Relaxed structures: I4/m Nb5Se4(110) on Fm-3m ZrO2(110)

3 cells of Nb5Se4(110) on 4 of ZrO2(110), with [1-1-3] along [1-1-1]; the film is strained by +2.6% and −1.7% in the plane and −0.1% along its normal. The learned potential PET-MAD placed the film on the substrate, for up to three pairs of terminations. DFT then relaxed up to 6 Å on each side of the interface, with the rest of the substrate held and the rest of the film rigid, and the same atoms of each slab alone.

The interface (30 Nb, 88 O, 24 Se and 44 Zr atoms), relaxed in r2SCAN+rVV10:
186
Lattice="7.1852 5.0807 0 -7.1852 5.0807 0 0 0 46.08" pbc="T T F"
O -5.389 3.863 7.121
O -1.797 3.863 7.121
O 1.796 3.863 7.121
O 5.388 3.863 7.121
O -5.389 6.308 7.121
O -1.796 6.308 7.121
O 1.796 6.308 7.121
O 5.389 6.308 7.121
Zr -3.592 5.079 7.384
Zr 0.001 5.079 7.384
Zr 3.593 5.079 7.384
Zr 0.001 10.16 7.384
Zr -1.795 2.539 8.775
Zr 1.798 2.539 8.775
Zr -1.795 7.62 8.775
Zr 1.798 7.62 8.775
O 0.001 1.272 8.958
O -3.591 3.796 8.957
O 0.002 3.796 8.957
O 3.594 3.796 8.957
O -3.592 6.353 8.958
O 0.001 6.353 8.958
O 3.593 6.353 8.958
O 0.002 8.877 8.957
Zr 0 0 10.825
O -1.796 1.271 10.751
O 1.797 1.271 10.751
O -5.389 3.819 10.751
O -1.796 3.819 10.751
O 1.797 3.819 10.751
O 5.389 3.819 10.751
Zr -3.593 5.081 10.825
Zr 0 5.081 10.825
Zr 3.592 5.081 10.825
O -1.796 6.352 10.751
O 1.797 6.352 10.751
O 0 1.27 12.54
Zr -1.796 2.54 12.54
Zr 1.796 2.54 12.54
O -3.593 3.811 12.54
O 0 3.811 12.54
O 3.593 3.811 12.54
O -3.593 6.351 12.54
O 0 6.351 12.54
O 3.593 6.351 12.54
Zr -1.796 7.621 12.54
Zr 1.796 7.621 12.54
O 0 8.891 12.54
Zr 0 0 14.336
O -1.796 1.27 14.336
O 1.796 1.27 14.336
O -5.389 3.811 14.336
O -1.796 3.811 14.336
O 1.796 3.811 14.336
O 5.389 3.811 14.336
Zr -3.593 5.081 14.336
Zr 0 5.081 14.336
Zr 3.593 5.081 14.336
O -1.796 6.351 14.336
O 1.796 6.351 14.336
O 0 1.27 16.133
Zr -1.796 2.54 16.133
Zr 1.796 2.54 16.133
O -3.593 3.811 16.133
O 0 3.811 16.133
O 3.593 3.811 16.133
O -3.593 6.351 16.133
O 0 6.351 16.133
O 3.593 6.351 16.133
Zr -1.796 7.621 16.133
Zr 1.796 7.621 16.133
O 0 8.891 16.133
Zr 0 0 17.929
O -1.796 1.27 17.929
O 1.796 1.27 17.929
O -5.389 3.811 17.929
O -1.796 3.811 17.929
O 1.796 3.811 17.929
O 5.389 3.811 17.929
Zr -3.593 5.081 17.929
Zr 0 5.081 17.929
Zr 3.593 5.081 17.929
O -1.796 6.351 17.929
O 1.796 6.351 17.929
O 0 1.27 19.725
Zr -1.796 2.54 19.725
Zr 1.796 2.54 19.725
O -3.593 3.811 19.725
O 0 3.811 19.725
O 3.593 3.811 19.725
O -3.593 6.351 19.725
O 0 6.351 19.725
O 3.593 6.351 19.725
Zr -1.796 7.621 19.725
Zr 1.796 7.621 19.725
O 0 8.891 19.725
Zr 0.015 0.017 21.476
O 1.803 1.481 21.526
O -5.395 4.013 21.466
O -1.777 3.987 21.521
O 5.394 3.991 21.524
Zr -3.599 5.104 21.464
Zr -0.009 5.108 21.474
Zr 3.587 5.128 21.514
O -1.787 6.518 21.521
O 1.843 6.554 21.545
O -1.882 1.445 21.579
O 1.795 4.002 21.56
O 0.058 1.188 23.254
O -3.63 3.686 23.271
O 0.032 6.225 23.266
O -3.638 6.266 23.258
O 0.064 8.808 23.296
Zr 1.797 2.569 23.416
O 0.01 3.688 23.381
O 3.621 3.668 23.362
Zr -1.749 7.592 23.403
Zr -1.797 2.517 23.454
O 3.464 6.221 23.508
Zr 1.761 7.588 23.459
Zr 0.029 0.053 24.946
Zr -3.518 5.075 24.877
Zr -0.111 5.071 25.002
O -1.836 6.362 25.044
O -1.672 1.257 25.067
O -1.847 3.884 25.062
Zr 3.84 4.924 25.061
O -1.652 8.939 25.055
O 1.748 1.424 25.217
O -5.321 3.96 25.229
O 1.819 4.204 25.231
O 1.211 6.766 25.359
Nb 1.622 7.859 27.056
Se 3.869 2.881 27.328
Se 3.725 6.316 27.412
Se -3.478 4.581 27.522
Nb 1.752 1.379 27.593
Nb 1.753 4.443 27.574
Se -0.356 2.909 27.807
Se -0.168 9.64 27.904
Se -0.204 6.265 28.037
Nb 4.676 4.601 29.234
Nb -2.523 2.919 29.278
Nb -2.526 6.27 29.267
Nb 2.387 2.903 29.737
Nb -4.925 4.603 29.712
Nb 2.28 6.282 29.673
Nb 0.003 1.242 30.028
Nb -0.012 4.522 30.052
Nb -0.006 7.992 30.094
Se -2.397 4.596 31.3
Se 4.768 6.278 31.256
Se -2.391 7.99 31.268
Nb 2.781 4.591 31.899
Nb -4.404 6.284 31.899
Nb 2.781 7.978 31.899
Se 0.69 2.905 32.027
Se -6.495 4.599 32.027
Se 0.69 6.293 32.027
Se -3.324 2.889 34.263
Se 3.861 4.583 34.263
Se -3.324 6.276 34.263
Nb 1.771 2.894 34.398
Nb -5.415 4.587 34.398
Nb 1.771 6.281 34.398
Se -0.21 1.199 35.032
Se -0.21 4.586 35.032
Se -0.21 7.973 35.032
Nb -2.607 4.585 36.25
Nb 4.578 6.279 36.25
Nb -2.607 7.973 36.25
Nb 2.199 4.591 36.56
Nb -4.987 6.284 36.56
Nb 2.199 7.978 36.56
Nb -0.076 2.893 37.084
Nb -0.076 6.28 37.084
Nb -0.076 9.667 37.084
Se -2.305 2.891 38.382
Se 4.88 4.584 38.382
Se -2.305 6.278 38.382
Nb 2.883 2.89 38.543
Nb -4.302 4.584 38.543
Nb 2.883 6.278 38.543
Se 0.856 1.197 38.986
Se 0.856 4.584 38.986
Se 0.856 7.971 38.986

The strained slab of I4/m Nb5Se4(110) alone (30 Nb and 24 Se atoms), relaxed in r2SCAN+rVV10:
54
Lattice="7.1852 5.0807 0 -7.1852 5.0807 0 0 0 25.6" pbc="T T F"
Se 3.624 2.953 6.922
Se -3.561 4.646 6.922
Se 3.624 6.34 6.922
Nb 1.594 1.259 7.402
Nb 1.594 4.646 7.403
Nb 1.594 8.034 7.403
Se -0.408 2.953 7.47
Se -0.407 6.34 7.471
Se -0.408 9.727 7.47
Nb -2.65 2.952 8.793
Nb 4.535 4.646 8.793
Nb -2.65 6.34 8.794
Nb 2.317 2.952 9.399
Nb -4.869 4.646 9.398
Nb 2.316 6.339 9.399
Nb -0.016 1.26 9.639
Nb -0.016 4.647 9.64
Nb -0.016 8.035 9.64
Se -2.442 4.645 10.849
Se 4.743 6.339 10.85
Se -2.442 8.033 10.849
Nb 2.762 4.644 11.553
Nb -4.423 6.338 11.553
Nb 2.762 8.031 11.553
Se 0.671 2.959 11.68
Se -6.514 4.652 11.68
Se 0.671 6.346 11.68
Se -3.343 2.943 13.917
Se 3.843 4.636 13.917
Se -3.343 6.33 13.917
Nb 1.752 2.947 14.051
Nb -5.433 4.641 14.051
Nb 1.752 6.334 14.051
Se -0.228 1.252 14.685
Se -0.228 4.639 14.685
Se -0.228 8.026 14.685
Nb -2.626 4.639 15.903
Nb 4.559 6.332 15.903
Nb -2.626 8.026 15.903
Nb 2.18 4.644 16.213
Nb -5.005 6.338 16.213
Nb 2.18 8.031 16.213
Nb -0.095 2.946 16.738
Nb -0.095 6.334 16.738
Nb -0.095 9.721 16.738
Se -2.324 2.944 18.035
Se 4.862 4.638 18.035
Se -2.324 6.331 18.035
Nb 2.865 2.944 18.197
Nb -4.321 4.638 18.197
Nb 2.864 6.331 18.197
Se 0.837 1.25 18.639
Se 0.837 4.637 18.639
Se 0.837 8.024 18.639
